Relaxed structures from a DFT study of an O vacancy near the interface of orthorhombic Hf0.5Zr0.5O2(100) on amorphous SiO2

They can include metastable forms and reference structures, such as a clean host or a free molecule. Learned potentials proposed many of the starting structures, and made any amorphous part.

A periodic cell (Hf25O173Si37Zr25), relaxed in r2SCAN:
260
Lattice="11.3069 0 0 0.0483 11.343 0 0 0 25.8547" pbc="T T T"
O 9.678 8.001 0.013
O 2.856 6.03 0.11
O 11.209 10.265 0.063
O 6.72 1.087 0.153
O 4.953 7.668 0.226
O 7.267 8.855 0.249
O 9.297 1.901 0.29
O 0.349 6.803 0.27
O 4.853 4.125 0.397
O 2.475 10.965 0.384
Zr 2.416 1.877 0.927
Zr 9.101 4.14 0.944
Hf 1.082 5.004 0.939
Hf 3.569 9.328 1.063
Zr 11.29 8.595 1.208
Zr 4.624 5.859 1.271
Zr 6.829 10.71 1.261
Hf 10.459 0.618 1.435
Hf 5.896 2.791 1.353
Hf 8.213 7.407 1.396
O 8.792 10.751 1.734
O 4.239 1.603 1.765
O 10.909 3.711 1.822
O 6.579 6.196 1.847
O 1.871 8.462 1.862
O 7.676 3.33 2.424
O 2.018 3.423 2.429
O 5.312 10.096 2.388
O 0.933 1.099 2.456
O 3.178 5.596 2.631
O 8.883 5.619 2.578
O 9.891 7.934 2.563
O 6.474 1.034 2.736
O 4.162 7.921 2.651
O 11.026 10.244 2.693
O 0.681 6.165 2.909
O 5.273 4.037 3
O 7.472 8.684 2.961
O 3.007 10.723 3.033
O 9.78 1.632 3.103
Zr 4.588 0.521 3.615
Zr 0.254 2.861 3.609
Zr 7.047 5.125 3.645
Zr 2.421 7.346 3.613
Zr 9.259 9.706 3.724
Hf 7.939 1.825 4.013
Hf 3.417 4.092 4.005
Hf 10.294 6.311 4.013
Hf 5.644 8.602 3.956
Hf 1.25 10.896 3.979
O 3.482 1.999 4.445
O 10.326 4.25 4.508
O 5.811 6.541 4.461
O 1.232 8.801 4.488
O 8.081 11.112 4.517
O 0.498 1.293 5.031
O 5.06 10.348 5.024
O 7.287 3.566 5.056
O 2.747 5.824 5.108
O 9.563 8.1 5.057
O 1.669 3.567 5.224
O 8.461 5.837 5.216
O 6.171 1.306 5.327
O 3.932 8.093 5.255
O 10.707 10.391 5.273
O 4.674 4.259 5.709
O 0.18 6.527 5.71
O 6.956 8.818 5.669
O 2.467 11.09 5.715
O 9.158 2.022 5.755
Zr 2.3 1.812 6.285
Zr 9.101 4.09 6.297
Zr 4.569 6.354 6.279
Zr 0.069 8.639 6.271
Zr 6.847 10.901 6.286
Hf 10.36 0.641 6.611
Hf 8.115 7.433 6.59
Hf 3.645 9.688 6.609
Hf 5.851 2.888 6.658
Hf 1.358 5.141 6.654
O 6.426 6.232 7.101
O 1.923 8.562 7.124
O 4.133 1.74 7.179
O 10.945 3.978 7.162
O 8.676 10.836 7.166
O 0.822 1.134 7.602
O 9.887 7.958 7.642
O 7.619 3.438 7.72
O 3.139 5.663 7.69
O 5.399 10.24 7.656
O 8.776 5.694 7.845
O 11.032 10.223 7.829
O 1.99 3.397 7.935
O 4.275 7.986 7.859
O 6.526 1.164 7.975
O 0.745 6.269 8.342
O 7.507 8.566 8.325
O 9.761 1.756 8.424
O 5.232 3.957 8.419
O 3.058 10.817 8.377
Zr 6.939 5.225 8.917
Zr 2.501 7.44 8.881
Zr 9.212 9.745 8.889
Zr 4.744 0.646 8.964
Zr 0.175 2.891 8.957
Hf 1.212 10.831 9.147
Hf 10.204 6.431 9.184
Hf 3.417 4.048 9.348
Hf 5.695 8.712 9.288
Hf 7.928 1.934 9.351
O 1.196 8.772 9.647
O 5.687 6.615 9.678
O 10.305 4.362 9.828
O 3.522 1.974 9.987
O 8.27 11.28 9.963
O 0.623 1.217 10.118
O 9.599 8.163 10.238
O 2.718 5.83 10.258
O 5.152 10.468 10.255
O 7.299 3.708 10.415
O 8.406 5.984 10.411
O 10.705 10.391 10.371
O 3.883 8.213 10.543
O 6.181 1.461 10.631
O 1.591 3.551 10.628
O 7.016 8.952 10.944
O 4.656 4.303 11.048
O 11.301 6.553 11.025
O 2.251 10.837 11.128
O 9.16 2.212 11.15
Zr 4.45 6.411 11.45
Zr 2.179 1.556 11.52
Zr 9.042 4.285 11.51
Zr 0.133 8.676 11.454
Hf 10.004 0.425 11.68
Zr 6.744 10.964 11.684
Hf 8.235 7.568 11.844
Hf 1.225 5.27 11.857
Hf 5.903 3.044 12.105
O 6.384 6.394 12.154
O 1.828 8.227 12.292
Hf 3.35 9.512 12.317
O 10.863 3.986 12.545
O 0.274 1.486 12.629
O 8.472 11.114 12.595
O 3.003 5.81 12.836
O 9.886 8.199 12.891
O 3.476 0.984 12.97
O 8.772 5.817 13.018
O 10.983 10.343 12.961
O 6.084 1.265 13.148
O 5.17 10.379 13.091
O 7.442 3.813 13.223
O 4.608 7.757 13.184
O 1.919 3.278 13.258
Si 0.306 2.874 13.434
O 7.286 8.304 13.539
O 4.554 3.434 13.579
Si 6.1 7.257 13.572
Si 4.794 0.49 13.79
O 0.795 5.848 13.785
Si 10.333 9.292 14.028
Si 7.787 5.153 14.151
O 2.693 9.866 14.181
Si 2.276 6.119 14.327
Si 3.182 3.514 14.381
O 6.468 6.034 14.615
O 0.299 8.716 14.826
O 11.165 2.674 14.921
O 9.201 9.623 15.136
O 2.898 4.885 15.179
O 2.54 7.438 15.191
Si 1.872 8.918 15.184
O 4.742 0.614 15.418
O 2.899 2.357 15.477
O 8.634 4.927 15.505
O 0.429 0.289 16.117
Si 11.177 1.791 16.272
Si 4.118 1.795 16.373
O 9.441 7.329 16.401
O 5.175 3.033 16.544
Si 9.181 8.924 16.615
O 9.616 1.662 16.65
Si 9.384 5.74 16.704
O 1.789 9.49 16.716
O 10.801 5.003 16.976
Si 0.551 10.412 17.206
O 0.66 2.679 17.374
O 7.768 9.165 17.422
O 10.446 9.6 17.398
O 7.556 2.909 17.571
Si 6.079 3.471 17.814
O 3.61 1.412 17.871
Si 8.878 2.128 18.004
Si 11.169 3.89 18.114
O 6.122 5.069 18.11
O 8.657 5.544 18.12
O 0.85 11.078 18.647
O 8.541 0.79 18.818
O 9.876 3.147 18.787
Si 7.039 8.901 18.881
Si 7.327 5.774 18.972
O 5.492 2.707 19.107
O 0.75 4.572 19.243
O 7.249 7.349 19.216
O 5.429 9.066 19.184
Si 4.137 1.864 19.359
O 1.236 7.172 19.688
O 7.744 9.903 19.934
O 4.534 0.527 20.146
Si 8.697 11.19 20.117
Si 0.471 10.584 20.15
Si 1.21 5.665 20.31
O 3.189 2.743 20.361
O 7.442 5.061 20.406
O 10.177 10.62 20.365
O 3.086 8.814 20.531
Si 1.478 8.525 20.592
Si 4.7 8.82 20.638
O 2.689 5.273 20.829
O 1.037 0.334 21.179
O 5.065 4.312 21.245
O 8.187 0.774 21.344
Si 3.505 3.999 21.384
O 5.217 7.456 21.353
O 0.222 5.676 21.598
Si 4.693 0.174 21.721
Si 6.583 4.581 21.683
O 5.134 9.963 21.709
O 0.851 8.171 22.069
O 7.298 3.222 22.174
O 5.822 1.071 22.44
Si 7.333 1.628 22.389
O 3.312 0.438 22.469
Si 1.723 0.619 22.6
O 6.507 5.735 22.825
Si 0.401 6.771 22.787
Si 5.492 7.005 22.889
O 3.217 3.778 22.972
O 1.366 2.097 23.153
O 4.115 6.685 23.657
O 10.357 6.791 23.666
O 6.209 8.197 23.75
O 1.26 10.887 23.709
O 8.105 1.412 23.798
O 1.615 6.391 23.762
Si 2.452 2.894 24.1
Si 2.837 7.001 24.637
O 3.312 1.822 24.941
O 2.703 8.527 25.152
Si 5.891 8.685 25.24
Si 7.921 1.924 25.288
Si 10.174 6.464 25.257
Si 1.154 11.098 25.287
O 1.811 3.619 25.459
O 10.667 4.823 25.52
O 7.425 3.426 25.637
O 5.223 10.118 25.61
O 0.589 1.228 25.781
O 8.621 5.918 25.807

A periodic cell (Hf25O173Si37Zr25, charge +1, net moment 1 μB), relaxed in r2SCAN:
260
Lattice="11.3069 0 0 0.0483 11.343 0 0 0 25.8547" pbc="T T T"
O 9.689 8.012 0.038
O 2.864 6.045 0.066
O 11.22 10.255 0.087
O 6.732 1.1 0.154
O 0.382 6.834 0.243
O 4.963 7.677 0.215
O 7.276 8.872 0.246
O 9.31 1.918 0.299
O 4.861 4.143 0.386
O 2.485 10.982 0.411
Zr 2.408 1.883 0.961
Zr 9.112 4.161 0.955
Hf 1.103 5.045 0.976
Hf 3.587 9.355 1.092
Zr 11.298 8.589 1.247
Zr 4.623 5.872 1.267
Zr 6.835 10.725 1.274
Hf 10.456 0.624 1.449
Hf 5.896 2.809 1.354
Hf 8.207 7.42 1.406
O 8.794 10.767 1.744
O 4.24 1.623 1.774
O 10.922 3.743 1.829
O 6.576 6.21 1.849
O 1.892 8.475 1.859
O 7.671 3.345 2.425
O 5.31 10.106 2.394
O 0.932 1.104 2.462
O 2.015 3.419 2.452
O 3.129 5.598 2.586
O 8.881 5.632 2.581
O 9.878 7.947 2.581
O 6.473 1.046 2.74
O 4.175 7.915 2.656
O 11.024 10.253 2.71
O 0.664 6.209 2.892
O 5.262 4.071 2.988
O 7.468 8.705 2.961
O 3.013 10.731 3.039
O 9.781 1.652 3.105
Zr 4.593 0.534 3.63
Zr 0.248 2.871 3.624
Zr 2.429 7.36 3.621
Zr 7.046 5.137 3.65
Zr 9.259 9.717 3.741
Hf 7.938 1.839 4.02
Hf 3.414 4.103 4
Hf 10.287 6.327 4.027
Hf 5.649 8.611 3.969
Hf 1.254 10.904 3.992
O 3.489 2.015 4.451
O 10.33 4.267 4.514
O 5.816 6.552 4.468
O 1.236 8.81 4.487
O 8.084 11.128 4.524
O 0.501 1.301 5.037
O 5.064 10.358 5.032
O 7.286 3.577 5.058
O 2.755 5.831 5.091
O 9.564 8.11 5.07
O 1.67 3.576 5.231
O 8.462 5.848 5.222
O 6.171 1.317 5.331
O 3.933 8.102 5.259
O 10.712 10.399 5.283
O 4.675 4.267 5.707
O 0.19 6.539 5.708
O 6.963 8.829 5.674
O 2.475 11.101 5.72
O 9.163 2.034 5.757
Zr 2.304 1.823 6.293
Zr 9.102 4.098 6.306
Zr 4.574 6.359 6.283
Zr 0.073 8.647 6.282
Zr 6.85 10.913 6.297
Hf 10.362 0.65 6.619
Hf 8.117 7.442 6.602
Hf 3.65 9.696 6.619
Hf 5.848 2.898 6.664
Hf 1.357 5.148 6.656
O 6.428 6.24 7.108
O 1.927 8.573 7.128
O 4.136 1.75 7.188
O 10.947 3.989 7.168
O 8.679 10.845 7.174
O 0.826 1.141 7.607
O 7.62 3.445 7.723
O 3.138 5.671 7.683
O 9.892 7.965 7.651
O 5.405 10.245 7.666
O 11.035 10.23 7.835
O 1.992 3.405 7.942
O 8.779 5.701 7.852
O 4.279 7.992 7.866
O 6.529 1.171 7.981
O 0.748 6.277 8.344
O 7.511 8.572 8.334
O 9.764 1.765 8.428
O 5.233 3.969 8.423
O 3.064 10.826 8.381
Zr 6.943 5.231 8.924
Zr 2.505 7.441 8.883
Zr 9.217 9.751 8.896
Zr 4.749 0.648 8.972
Zr 0.179 2.896 8.963
Hf 10.208 6.437 9.192
Hf 1.216 10.838 9.15
Hf 5.7 8.716 9.297
Hf 7.931 1.939 9.356
Hf 3.422 4.049 9.354
O 5.691 6.62 9.686
O 1.206 8.777 9.652
O 10.314 4.37 9.839
O 3.528 1.979 9.996
O 8.279 11.287 9.974
O 0.626 1.222 10.124
O 9.604 8.169 10.248
O 2.725 5.832 10.26
O 5.151 10.471 10.27
O 7.303 3.712 10.419
O 8.412 5.99 10.419
O 10.712 10.394 10.374
O 6.186 1.463 10.64
O 1.594 3.552 10.637
O 3.886 8.215 10.553
O 11.313 6.561 11.03
O 7.021 8.956 10.955
O 4.662 4.303 11.057
O 2.257 10.841 11.128
O 9.165 2.217 11.154
Zr 2.183 1.557 11.524
Zr 9.046 4.288 11.514
Zr 4.459 6.411 11.455
Zr 0.145 8.682 11.454
Hf 10.005 0.429 11.679
Zr 6.753 10.967 11.693
Hf 1.227 5.27 11.857
Hf 8.245 7.574 11.853
Hf 5.906 3.042 12.109
O 6.395 6.399 12.163
O 1.835 8.242 12.312
Hf 3.366 9.518 12.305
O 0.274 1.486 12.635
O 10.863 3.988 12.563
O 8.483 11.111 12.605
O 3.007 5.804 12.837
O 9.903 8.2 12.906
O 3.479 0.981 12.978
O 8.781 5.821 13.025
O 11.002 10.351 12.963
O 5.179 10.377 13.099
O 6.089 1.265 13.159
O 7.446 3.815 13.229
O 4.615 7.756 13.189
O 1.923 3.274 13.263
Si 0.311 2.872 13.439
O 4.558 3.425 13.591
Si 6.108 7.262 13.578
O 7.298 8.307 13.554
Si 4.799 0.487 13.796
O 0.799 5.849 13.791
Si 10.354 9.303 14.026
Si 7.788 5.157 14.148
O 2.72 9.872 14.188
Si 2.284 6.109 14.325
Si 3.183 3.507 14.385
O 6.475 6.038 14.624
O 11.194 2.659 14.937
O 0.314 8.747 14.856
O 9.232 9.647 15.148
O 2.899 4.878 15.186
O 2.555 7.427 15.189
Si 1.903 8.909 15.168
O 4.742 0.612 15.429
O 2.889 2.353 15.489
O 8.64 4.929 15.506
O 0.466 0.286 16.185
Si 11.196 1.787 16.285
Si 4.115 1.793 16.375
O 9.462 7.337 16.401
O 5.165 3.036 16.543
Si 9.205 8.93 16.608
O 9.632 1.647 16.658
Si 9.391 5.746 16.693
O 1.832 9.457 16.722
O 10.807 5.002 16.98
Si 0.585 10.355 17.192
O 0.66 2.67 17.409
O 7.794 9.187 17.418
O 10.468 9.591 17.43
O 7.553 2.915 17.546
Si 6.077 3.484 17.797
O 3.616 1.421 17.887
Si 8.869 2.137 17.986
Si 11.157 3.891 18.116
O 6.128 5.081 18.087
O 8.67 5.564 18.117
O 0.952 10.955 18.684
O 8.526 0.799 18.811
O 9.863 3.146 18.789
Si 7.059 8.913 18.86
Si 7.327 5.784 18.951
O 5.505 2.733 19.108
O 7.225 7.36 19.195
O 5.452 9.126 19.173
O 0.73 4.574 19.258
Si 4.155 1.887 19.364
O 1.351 7.161 19.675
O 7.78 9.886 19.939
Si 8.645 11.224 20.119
O 4.553 0.554 20.164
Si 0.418 10.765 20.167
Si 1.219 5.641 20.323
O 3.205 2.75 20.385
O 7.442 5.08 20.387
O 10.167 10.696 20.386
O 3.116 8.954 20.537
Si 1.615 8.429 20.625
Si 4.769 8.897 20.64
O 2.678 5.259 20.871
O 1.098 0.325 21.23
O 8.153 0.8 21.345
O 5.076 4.332 21.264
O 5.194 7.508 21.345
Si 3.525 3.996 21.421
O 0.197 5.772 21.571
Si 4.73 0.223 21.741
Si 6.6 4.618 21.68
O 5.211 10.019 21.714
O 0.819 8.268 22.014
O 7.333 3.272 22.181
Si 7.344 1.683 22.414
O 3.344 0.416 22.496
O 5.822 1.153 22.462
Si 1.775 0.63 22.684
O 6.528 5.795 22.796
Si 0.375 6.836 22.787
Si 5.501 7.05 22.886
O 3.234 3.79 23.005
O 1.39 2.115 23.165
O 4.123 6.713 23.633
O 1.64 6.511 23.691
O 10.351 6.846 23.67
O 6.208 8.244 23.741
O 1.275 10.884 23.739
O 8.127 1.441 23.803
Si 2.466 2.915 24.144
Si 2.859 7.053 24.632
O 3.309 1.817 24.955
O 2.734 8.574 25.143
Si 5.896 8.709 25.247
Si 7.934 1.943 25.303
Si 10.183 6.488 25.274
Si 1.16 11.094 25.327
O 1.819 3.633 25.49
O 10.683 4.856 25.526
O 7.435 3.444 25.64
O 5.23 10.139 25.622
O 0.588 1.229 25.787
O 8.627 5.935 25.806

A periodic cell (Hf25O173Si37Zr25, charge +2), relaxed in r2SCAN:
260
Lattice="11.3069 0 0 0.0483 11.343 0 0 0 25.8547" pbc="T T T"
O 2.854 6.026 0.049
O 9.698 7.992 0.032
O 11.222 10.247 0.087
O 6.724 1.098 0.15
O 0.386 6.826 0.241
O 4.954 7.675 0.224
O 7.276 8.861 0.244
O 9.3 1.917 0.299
O 4.855 4.152 0.377
O 2.496 10.989 0.371
Zr 2.384 1.876 0.975
Zr 9.101 4.142 0.964
Hf 1.104 5.042 1.014
Hf 3.599 9.375 1.119
Hf 5.886 2.802 1.342
Zr 4.623 5.874 1.275
Zr 11.304 8.588 1.251
Zr 6.832 10.723 1.262
Hf 10.446 0.616 1.44
Hf 8.203 7.41 1.405
O 8.788 10.757 1.734
O 4.225 1.62 1.766
O 10.918 3.731 1.833
O 6.577 6.201 1.842
O 1.896 8.475 1.854
O 7.657 3.337 2.424
O 5.312 10.099 2.394
O 0.924 1.093 2.457
O 2.004 3.405 2.451
O 3.094 5.59 2.559
O 8.874 5.622 2.58
O 9.875 7.939 2.573
O 6.459 1.046 2.731
O 4.172 7.904 2.662
O 11.018 10.245 2.705
O 0.649 6.206 2.882
O 5.246 4.083 2.97
O 7.466 8.686 2.963
O 3.007 10.719 3.008
O 9.772 1.642 3.099
Zr 4.593 0.53 3.63
Zr 0.23 2.859 3.632
Zr 2.426 7.354 3.629
Zr 7.041 5.128 3.651
Zr 9.252 9.709 3.738
Hf 7.929 1.829 4.018
Hf 3.406 4.095 3.993
Hf 10.274 6.323 4.029
Hf 5.649 8.602 3.974
Hf 1.248 10.895 3.988
O 3.483 2.009 4.441
O 10.322 4.262 4.511
O 5.809 6.544 4.462
O 1.232 8.805 4.479
O 8.07 11.118 4.516
O 0.494 1.289 5.033
O 5.055 10.35 5.029
O 7.277 3.568 5.052
O 2.75 5.82 5.076
O 9.555 8.103 5.066
O 1.663 3.566 5.225
O 8.455 5.84 5.22
O 6.16 1.308 5.322
O 3.925 8.092 5.259
O 10.707 10.39 5.276
O 9.156 2.025 5.748
O 4.667 4.258 5.696
O 0.189 6.535 5.697
O 6.953 8.821 5.677
O 2.476 11.094 5.702
Zr 2.299 1.815 6.291
Zr 9.092 4.089 6.307
Zr 4.568 6.348 6.282
Zr 0.061 8.641 6.281
Zr 6.841 10.908 6.296
Hf 10.353 0.642 6.618
Hf 8.108 7.432 6.603
Hf 3.643 9.69 6.619
Hf 5.838 2.89 6.661
Hf 1.348 5.138 6.65
O 6.42 6.233 7.103
O 1.916 8.57 7.124
O 4.128 1.741 7.184
O 10.938 3.983 7.163
O 8.671 10.835 7.165
O 0.821 1.132 7.602
O 9.883 7.956 7.645
O 7.611 3.436 7.717
O 3.127 5.665 7.671
O 5.399 10.237 7.669
O 8.77 5.692 7.849
O 11.027 10.223 7.831
O 1.983 3.398 7.934
O 4.27 7.985 7.863
O 6.519 1.163 7.973
O 0.739 6.271 8.334
O 7.501 8.566 8.336
O 9.755 1.757 8.42
O 5.224 3.965 8.412
O 3.056 10.82 8.372
Zr 6.933 5.221 8.922
Zr 2.495 7.43 8.877
Zr 9.208 9.747 8.892
Zr 4.742 0.639 8.974
Zr 0.171 2.89 8.96
Hf 1.21 10.838 9.146
Hf 10.203 6.426 9.187
Hf 3.414 4.037 9.35
Hf 5.686 8.709 9.294
Hf 7.923 1.93 9.352
O 5.685 6.618 9.679
O 1.2 8.772 9.652
O 10.311 4.364 9.836
O 3.52 1.972 9.988
O 8.261 11.274 9.963
O 0.611 1.218 10.123
O 2.718 5.822 10.249
O 9.597 8.161 10.24
O 5.127 10.459 10.285
O 7.297 3.703 10.412
O 8.408 5.978 10.413
O 10.702 10.388 10.368
O 3.874 8.207 10.544
O 6.178 1.453 10.634
O 1.59 3.543 10.629
O 4.658 4.299 11.047
O 11.313 6.561 11.023
O 7.013 8.948 10.956
O 9.158 2.207 11.147
O 2.248 10.843 11.109
Zr 4.451 6.4 11.449
Zr 0.125 8.682 11.448
Zr 2.176 1.555 11.524
Zr 9.038 4.278 11.514
Hf 10.011 0.429 11.678
Zr 6.75 10.968 11.697
Hf 1.22 5.259 11.85
Hf 8.242 7.556 11.836
Hf 5.899 3.037 12.111
O 6.387 6.394 12.154
O 1.848 8.246 12.283
Hf 3.388 9.536 12.27
O 0.272 1.479 12.635
O 10.861 3.982 12.553
O 8.483 11.112 12.598
O 2.997 5.804 12.828
O 9.885 8.193 12.892
O 3.477 0.956 12.963
O 8.773 5.817 13.017
O 10.991 10.332 12.953
O 5.182 10.368 13.108
O 6.084 1.258 13.156
O 7.438 3.815 13.222
O 4.608 7.756 13.173
O 1.916 3.269 13.257
Si 0.304 2.868 13.44
O 7.28 8.318 13.534
O 4.545 3.417 13.578
Si 6.096 7.257 13.568
Si 4.796 0.481 13.801
O 0.794 5.859 13.779
Si 10.338 9.287 14.025
O 2.683 9.853 14.139
Si 7.788 5.153 14.151
Si 2.28 6.108 14.323
Si 3.176 3.499 14.385
O 6.478 6.049 14.618
O 0.305 8.715 14.826
O 11.172 2.668 14.93
O 9.216 9.632 15.138
O 2.892 4.874 15.177
O 2.555 7.429 15.179
Si 1.884 8.902 15.16
O 4.727 0.6 15.428
O 2.887 2.344 15.481
O 8.635 4.923 15.503
O 0.444 0.29 16.148
Si 11.179 1.792 16.281
Si 4.105 1.784 16.382
O 9.45 7.331 16.391
O 5.165 3.018 16.544
Si 9.197 8.924 16.611
O 9.618 1.658 16.656
Si 9.385 5.742 16.695
O 1.82 9.481 16.692
O 10.802 5.003 16.97
Si 0.574 10.38 17.185
O 0.658 2.674 17.391
O 7.79 9.183 17.419
O 10.47 9.587 17.406
O 7.544 2.899 17.579
Si 6.067 3.47 17.809
O 3.595 1.416 17.886
Si 8.873 2.133 18.003
Si 11.162 3.893 18.109
O 6.116 5.07 18.082
O 8.657 5.556 18.113
O 0.923 11.004 18.656
O 8.554 0.788 18.823
O 9.87 3.153 18.789
Si 7.313 5.778 18.946
Si 7.06 8.911 18.868
O 5.474 2.728 19.115
O 0.749 4.584 19.234
O 7.216 7.353 19.189
O 5.455 9.131 19.178
Si 4.121 1.885 19.368
O 1.297 7.189 19.657
O 7.796 9.876 19.942
Si 8.686 11.201 20.125
O 4.502 0.554 20.177
Si 0.464 10.666 20.159
Si 1.219 5.671 20.289
O 3.172 2.765 20.377
O 7.423 5.069 20.381
O 10.198 10.673 20.394
O 3.11 8.899 20.529
Si 1.554 8.494 20.585
Si 4.75 8.883 20.632
O 2.686 5.298 20.837
O 1.118 0.314 21.199
O 5.061 4.315 21.289
O 5.211 7.5 21.338
O 8.176 0.777 21.351
Si 3.499 4.019 21.396
O 0.203 5.745 21.554
Si 4.716 0.213 21.745
Si 6.592 4.6 21.675
O 5.178 10.006 21.718
O 0.846 8.237 22.03
O 7.33 3.255 22.172
Si 7.35 1.664 22.396
O 3.35 0.433 22.543
O 5.83 1.13 22.452
Si 1.764 0.602 22.652
O 6.531 5.777 22.798
Si 0.376 6.817 22.756
Si 5.511 7.037 22.87
O 3.164 3.822 22.981
O 1.377 2.074 23.19
O 4.129 6.703 23.626
O 1.627 6.484 23.694
O 10.353 6.815 23.654
O 6.208 8.228 23.744
O 1.264 10.86 23.723
O 8.124 1.436 23.8
Si 2.436 2.927 24.118
Si 2.859 7.027 24.601
O 3.345 1.891 24.966
Si 10.187 6.471 25.248
O 2.728 8.536 25.163
Si 5.893 8.696 25.243
Si 7.926 1.94 25.291
Si 1.151 11.087 25.303
O 1.789 3.628 25.485
O 10.691 4.848 25.543
O 7.425 3.44 25.645
O 5.226 10.127 25.627
O 0.586 1.221 25.78
O 8.639 5.919 25.804
